Relaxed surfaces of Hf2TiGe2 (P4/mbm)

Miller indices refer to the conventional cell with roughly a = 7.0 Å, c = 3.7 Å. A slab's termination, or an adsorbate's site, needn't be the most stable one. Unless it was free, the lattice is the bulk crystal's, which may come from another functional.

A (100) slab (32 Ge, 32 Hf and 16 Ti atoms), relaxed in r2SCAN:
80
Lattice="7.52 0 0 0 13.8248 0 0 0 28.8248" pbc="T T F"
Ti 0 13.764 7.667
Ti 3.76 13.764 7.667
Ge 0 2.539 8.288
Ge 3.76 2.539 8.288
Ge 0 9.62 8.398
Ge 3.76 9.62 8.398
Hf 1.88 11.498 8.754
Hf 5.64 11.498 8.754
Hf 1.88 4.344 8.914
Hf 5.64 4.344 8.914
Hf 1.88 1.145 9.736
Hf 5.64 1.145 9.736
Hf 1.88 8.205 9.73
Hf 5.64 8.205 9.73
Ge 0 6.019 9.9
Ge 3.76 6.019 9.9
Ge 0 12.875 10.117
Ge 3.76 12.875 10.117
Ti 0 3.454 10.961
Ti 3.76 3.454 10.961
Ti 0 10.372 11.004
Ti 3.76 10.372 11.004
Ge 0 7.822 11.817
Ge 3.76 7.822 11.817
Ge 0 0.913 11.885
Ge 3.76 0.913 11.885
Hf 1.88 5.737 12.088
Hf 5.64 5.737 12.088
Hf 1.88 12.641 12.18
Hf 5.64 12.641 12.18
Hf 1.88 9.175 13.211
Hf 5.64 9.175 13.211
Hf 1.88 2.259 13.259
Hf 5.64 2.259 13.259
Ge 0 4.379 13.483
Ge 3.76 4.379 13.483
Ge 0 11.286 13.518
Ge 3.76 11.286 13.518
Ti 0 6.907 14.369
Ti 3.76 6.907 14.369
Ti 0 0.005 14.456
Ti 3.76 0.005 14.456
Ge 0 2.533 15.342
Ge 3.76 2.533 15.342
Ge 0 9.451 15.307
Ge 3.76 9.451 15.307
Hf 1.88 4.653 15.566
Hf 5.64 4.653 15.566
Hf 1.88 11.562 15.614
Hf 5.64 11.562 15.614
Hf 1.88 8.096 16.645
Hf 5.64 8.096 16.645
Hf 1.88 1.175 16.737
Hf 5.64 1.175 16.737
Ge 0 6 16.94
Ge 3.76 6 16.94
Ge 0 12.915 17.008
Ge 3.76 12.915 17.008
Ti 0 10.365 17.82
Ti 3.76 10.365 17.82
Ti 0 3.459 17.863
Ti 3.76 3.459 17.863
Ge 0 7.863 18.708
Ge 3.76 7.863 18.708
Ge 0 0.893 18.925
Ge 3.76 0.893 18.925
Hf 1.88 5.768 19.088
Hf 5.64 5.768 19.088
Hf 1.88 12.532 19.095
Hf 5.64 12.532 19.095
Hf 1.88 2.569 19.911
Hf 5.64 2.569 19.911
Hf 1.88 9.239 20.071
Hf 5.64 9.239 20.071
Ge 0 11.118 20.427
Ge 3.76 11.118 20.427
Ge 0 4.374 20.536
Ge 3.76 4.374 20.536
Ti 0 6.973 21.157
Ti 3.76 6.973 21.157

A (100) slab (16 Ge, 16 Hf and 8 Ti atoms), relaxed in r2SCAN with the first 14 atoms held:
40
Lattice="6.9124 0 0 0 7.52 0 0 0 27.9098" pbc="T T F"
Ge 5.997 0 11.871
Ge 5.997 3.76 11.871
Hf 1.183 1.88 12.139
Hf 1.183 5.64 12.139
Hf 4.639 1.88 13.229
Hf 4.639 5.64 13.229
Ge 2.541 0 13.497
Ge 2.541 3.76 13.497
Ti 0 0 14.412
Ti 0 3.76 14.412
Ge 4.371 0 15.327
Ge 4.371 3.76 15.327
Hf 2.273 1.88 15.595
Hf 2.273 5.64 15.595
Ti 0.005 0 7.659
Ti 0.005 3.76 7.659
Ge 4.296 0 8.278
Ge 4.296 3.76 8.278
Hf 2.357 1.88 8.737
Hf 2.357 5.64 8.737
Hf 5.724 1.88 9.713
Hf 5.724 5.64 9.713
Ge 0.937 0 10.065
Ge 0.937 3.76 10.065
Ti 3.458 0 10.944
Ti 3.458 3.76 10.944
Hf 5.731 1.88 16.705
Hf 5.731 5.64 16.705
Ge 0.903 0 16.968
Ge 0.903 3.76 16.968
Ti 3.448 0 17.824
Ti 3.448 3.76 17.824
Ge 5.99 0 18.865
Ge 5.99 3.76 18.865
Hf 1.232 1.88 19.056
Hf 1.232 5.64 19.056
Hf 4.374 1.88 19.922
Hf 4.374 5.64 19.922
Ge 2.588 0 20.442
Ge 2.588 3.76 20.442

A (201) slab (16 Ge, 16 Hf and 8 Ti atoms), relaxed in r2SCAN:
40
Lattice="6.9124 0 0 0 10.2143 0 0 0 23.9808" pbc="T T F"
Ge 0.99 1.023 7.404
Ge 2.466 6.13 7.404
Hf 2.258 3.315 7.968
Hf 1.198 8.422 7.968
Ti 3.423 0.623 8.395
Ti 0.033 5.73 8.395
Hf 5.754 2.617 8.64
Ge 4.399 4.948 8.637
Hf 4.614 7.724 8.64
Ge 5.969 10.055 8.637
Ge 0.908 3.843 10.112
Ge 2.549 8.951 10.112
Hf 1.128 1.006 10.324
Hf 2.328 6.114 10.324
Ti 3.477 3.136 10.627
Ti 6.892 8.244 10.627
Hf 4.683 0.277 11.078
Hf 5.686 5.384 11.078
Ge 5.999 2.588 11.416
Ge 4.37 7.695 11.416
Ge 2.543 1.467 12.564
Ge 0.914 6.574 12.564
Hf 1.226 3.778 12.902
Hf 2.23 8.886 12.902
Ti 0.02 0.919 13.353
Ti 3.436 6.026 13.353
Hf 4.584 3.049 13.656
Hf 5.784 8.156 13.656
Ge 4.364 0.212 13.868
Ge 6.005 5.319 13.868
Hf 2.298 1.438 15.34
Ge 2.513 4.215 15.343
Hf 1.158 6.545 15.34
Ge 0.943 9.322 15.343
Ti 6.88 3.432 15.584
Ti 3.489 8.539 15.584
Hf 5.714 0.74 16.012
Hf 4.655 5.847 16.012
Ge 4.446 3.032 16.576
Ge 5.922 8.139 16.576

A (221) slab (24 Ge, 24 Hf and 12 Ti atoms), relaxed in r2SCAN:
60
Lattice="9.7756 0 0 4.8878 8.9689 0 0 0 27.2946" pbc="T T F"
Ge 2.593 4.118 7.377
Hf 4.09 6.315 7.855
Hf 2.507 1.64 8.318
Ge 6.062 8.119 8.376
Ge 8.652 8.059 8.45
Ti 9.928 3.846 8.61
Ti 4.856 3.746 8.679
Hf 7.244 5.652 9
Ge 7.375 2.903 9.101
Ge 12.157 7.525 9.483
Hf 5.592 0.719 9.646
Hf 9.042 0.657 9.633
Hf 12.223 4.829 10.186
Ti 9.751 6.769 10.49
Ge 10.916 2.315 10.588
Ti 4.884 6.786 10.573
Ge 3.748 2.329 10.656
Hf 7.328 8.795 10.948
Hf 8.986 3.897 11.529
Ge 7.343 1.629 11.622
Hf 5.701 3.888 11.595
Ge 7.339 6.188 11.561
Hf 12.218 7.955 12.226
Ti 4.897 0.995 12.648
Ti 9.771 0.964 12.613
Ge 3.728 5.461 12.619
Ge 10.907 5.479 12.613
Hf 2.412 2.992 13.03
Ge 2.431 0.357 13.584
Hf 5.657 7.022 13.645
Hf 9.007 7.055 13.65
Ge 7.345 4.751 13.71
Hf 7.364 2.116 14.265
Ti 4.879 4.113 14.646
Ti 9.78 4.144 14.682
Ge 10.936 8.616 14.676
Ge 13.532 8.598 14.681
Hf 12.221 6.122 15.068
Hf 4.075 1.22 15.699
Ge 2.432 3.479 15.673
Ge 7.325 7.889 15.734
Hf 0.79 1.21 15.766
Hf 7.335 5.281 16.346
Ge 6.027 2.779 16.638
Ge 8.635 2.793 16.706
Ti 9.779 7.291 16.721
Ti 4.913 7.308 16.805
Hf 7.328 0.279 17.108
Hf 4.183 4.389 17.648
Hf 10.509 4.451 17.661
Ge 12.282 6.552 17.812
Ge 2.401 2.205 18.194
Hf 7.419 8.425 18.294
Ti 4.92 1.362 18.616
Ti 9.623 1.261 18.684
Ge 6.011 6.018 18.844
Ge 8.602 5.958 18.919
Hf 7.269 3.468 18.976
Hf 10.574 7.762 19.439
Ge 7.183 0.99 19.918

A (111) slab (32 Ge, 32 Hf and 16 Ti atoms), relaxed in r2SCAN:
80
Lattice="9.7756 0 0 0 12.3334 0 0 0 26.9209" pbc="T T F"
Ge 6.112 10.507 7.515
Ge 8.551 10.508 7.515
Hf 7.332 0.588 8.138
Ge 7.332 3.332 8.119
Hf 2.444 6.832 8.187
Ge 2.444 9.481 8.182
Ti 0.024 8.558 9.029
Ti 4.864 8.557 9.029
Hf 0.732 11.499 9.03
Hf 4.156 11.499 9.031
Ti 4.951 2.432 9.126
Ti 9.713 2.432 9.126
Hf 5.623 5.275 9.114
Hf 9.04 5.274 9.114
Ge 2.444 1.435 9.296
Ge 7.332 7.518 9.402
Hf 2.444 4.126 10.006
Hf 7.332 10.204 10.092
Ge 6.03 0.372 10.519
Ge 8.634 0.372 10.519
Ge 1.13 6.575 10.524
Ge 3.758 6.575 10.524
Hf 7.332 2.879 10.951
Hf 2.444 9.042 10.96
Ge 2.444 11.73 11.239
Ge 7.332 5.565 11.267
Hf 0.798 1.537 11.934
Hf 4.09 1.537 11.934
Ti -0.001 4.586 11.952
Ti 4.889 4.587 11.953
Hf 5.689 7.693 11.972
Hf 8.975 7.693 11.972
Ti 0 10.766 11.981
Ti 4.889 10.766 11.981
Ge 2.444 3.7 12.645
Ge 7.332 9.846 12.711
Hf 7.332 0.184 13.023
Hf 2.444 6.362 13.005
Ge 6.027 2.641 13.456
Ge 8.636 2.641 13.456
Ge 1.139 8.822 13.465
Ge 3.749 8.822 13.465
Hf 7.332 5.101 13.916
Hf 2.444 11.279 13.898
Ge 2.444 1.617 14.21
Ge 7.332 7.763 14.276
Ti 0.001 0.697 14.94
Ti 4.888 0.697 14.94
Hf 0.801 3.77 14.949
Hf 4.087 3.77 14.949
Ti 0.001 6.876 14.968
Ti 4.887 6.877 14.969
Hf 5.686 9.926 14.987
Hf 8.978 9.926 14.987
Ge 2.444 5.898 15.654
Ge 7.332 12.067 15.682
Hf 7.332 2.421 15.961
Hf 2.444 8.584 15.97
Ge 6.018 4.888 16.397
Ge 8.646 4.888 16.397
Ge 1.142 11.091 16.402
Ge 3.746 11.091 16.402
Hf 2.444 1.259 16.829
Hf 7.332 7.337 16.915
Ge 2.444 3.945 17.519
Ge 7.332 10.028 17.625
Hf 0.735 6.188 17.807
Hf 4.152 6.189 17.807
Ti 0.063 9.031 17.795
Ti 4.825 9.031 17.794
Ti 4.911 2.905 17.892
Ti 9.752 2.906 17.892
Hf 5.62 12.297 17.891
Hf 9.044 12.297 17.89
Ge 7.332 1.982 18.739
Hf 7.332 4.631 18.734
Ge 2.444 8.131 18.802
Hf 2.444 10.875 18.783
Ge 1.224 0.956 19.406
Ge 3.664 0.955 19.406

A (210) slab (32 Ge, 32 Hf and 16 Ti atoms), relaxed in r2SCAN with the first 32 atoms held:
80
Lattice="7.52 0 0 0 15.4566 0 0 0 26.8776" pbc="T T F"
Hf 1.88 1.587 11.162
Hf 5.64 1.587 11.162
Ge 0 3.409 11.769
Ge 3.76 3.409 11.769
Ge 0 15.047 11.86
Ge 3.76 15.047 11.86
Ti 0 12.365 12.178
Ti 3.76 12.365 12.178
Ge 0 9.683 12.496
Ge 3.76 9.683 12.496
Ge 0 5.864 12.587
Ge 3.76 5.864 12.587
Hf 1.88 7.687 13.195
Hf 5.64 7.687 13.195
Ti 0 1.546 13.724
Ti 3.76 1.546 13.724
Hf 1.88 14.44 13.683
Hf 5.64 14.44 13.683
Hf 1.88 4.108 13.765
Hf 5.64 4.108 13.765
Hf 1.88 10.861 14.253
Hf 5.64 10.861 14.253
Ge 0 12.683 14.86
Ge 3.76 12.683 14.86
Ge 0 8.865 14.951
Ge 3.76 8.865 14.951
Ti 0 6.183 15.27
Ti 3.76 6.183 15.27
Ge 0 3.5 15.588
Ge 3.76 3.5 15.588
Ge 0 15.138 15.679
Ge 3.76 15.138 15.679
Hf 1.88 11.537 7.644
Hf 5.64 11.537 7.644
Ti 0 13.904 7.597
Ti 3.76 13.904 7.597
Hf 1.88 0.929 7.686
Hf 5.64 0.929 7.686
Hf 1.88 7.633 8.403
Hf 5.64 7.633 8.403
Ge 0 9.611 8.498
Ge 3.76 9.611 8.498
Ge 0 5.732 8.65
Ge 3.76 5.732 8.65
Ti 0 3.043 9.048
Ti 3.76 3.043 9.048
Ge 0 0.404 9.423
Ge 3.76 0.404 9.423
Ge 0 12.065 9.54
Ge 3.76 12.065 9.54
Hf 1.88 13.874 10.114
Hf 5.64 13.874 10.114
Hf 1.88 5.149 10.558
Hf 5.64 5.149 10.558
Ti 0 7.736 10.616
Ti 3.76 7.736 10.616
Hf 1.88 10.299 10.641
Hf 5.64 10.299 10.641
Hf 1.88 1.502 16.321
Hf 5.64 1.502 16.321
Hf 1.88 8.218 16.836
Hf 5.64 8.218 16.836
Ti 0 10.829 16.763
Ti 3.76 10.829 16.763
Hf 1.88 13.402 16.91
Hf 5.64 13.402 16.91
Hf 1.88 4.714 17.346
Hf 5.64 4.714 17.346
Ge 0 6.542 17.973
Ge 3.76 6.542 17.973
Ge 0 2.709 18.088
Ge 3.76 2.709 18.088
Ti 0 0.009 18.248
Ti 3.76 0.009 18.248
Ge 0 8.932 18.839
Ge 3.76 8.932 18.839
Ge 0 12.764 18.812
Ge 3.76 12.764 18.812
Hf 1.88 10.823 19.018
Hf 5.64 10.823 19.018

A (110) slab (24 Ge, 24 Hf and 12 Ti atoms), relaxed in r2SCAN with the first 24 atoms held:
60
Lattice="7.52 0 0 0 9.7756 0 0 0 29.6634" pbc="T T F"
Ge 0 2.444 12.388
Ge 3.76 2.444 12.388
Hf 1.88 7.332 12.767
Hf 5.64 7.332 12.767
Ti 0 0 13.538
Ti 3.76 0 13.538
Ti 0 4.888 13.538
Ti 3.76 4.888 13.538
Hf 1.88 2.444 14.309
Hf 5.64 2.444 14.309
Ge 0 7.332 14.688
Ge 3.76 7.332 14.688
Ge 0 1.15 15.982
Ge 3.76 1.15 15.982
Ge 0 3.738 15.982
Ge 3.76 3.738 15.982
Hf 1.88 5.659 15.982
Hf 5.64 5.659 15.982
Hf 1.88 9.005 15.982
Hf 5.64 9.005 15.982
Ge 0 7.332 17.276
Ge 3.76 7.332 17.276
Hf 1.88 2.444 17.655
Hf 5.64 2.444 17.655
Ge 3.76 7.332 7.525
Hf 1.793 2.444 7.994
Hf 5.727 2.444 7.994
Ti 3.76 4.909 8.593
Ti 3.76 9.754 8.593
Ti 0 0.042 8.664
Ti 0 4.846 8.664
Hf 1.865 7.332 9.425
Hf 5.655 7.332 9.425
Ge 3.76 2.444 9.756
Ge 0 2.444 9.863
Hf 1.885 0.764 11.096
Hf 5.635 0.764 11.096
Hf 1.885 4.124 11.096
Hf 5.635 4.124 11.096
Ge 0 6.031 11.088
Ge 3.76 6.036 11.074
Ge 0 8.633 11.088
Ge 3.76 8.627 11.074
Ti 3.76 0.005 18.41
Ti 0 4.889 18.376
Ti 3.76 4.882 18.41
Ti 0 9.774 18.376
Hf 1.911 7.332 19.281
Hf 5.609 7.332 19.281
Ge 0 2.444 19.525
Ge 3.76 2.444 19.765
Hf 1.813 0.713 20.728
Hf 5.707 0.713 20.728
Hf 1.813 4.174 20.728
Hf 5.707 4.174 20.728
Ge 0 6.079 20.849
Ge 3.76 6.023 20.921
Ge 0 8.584 20.851
Ge 3.76 8.64 20.922
Ge 0 2.443 22.025
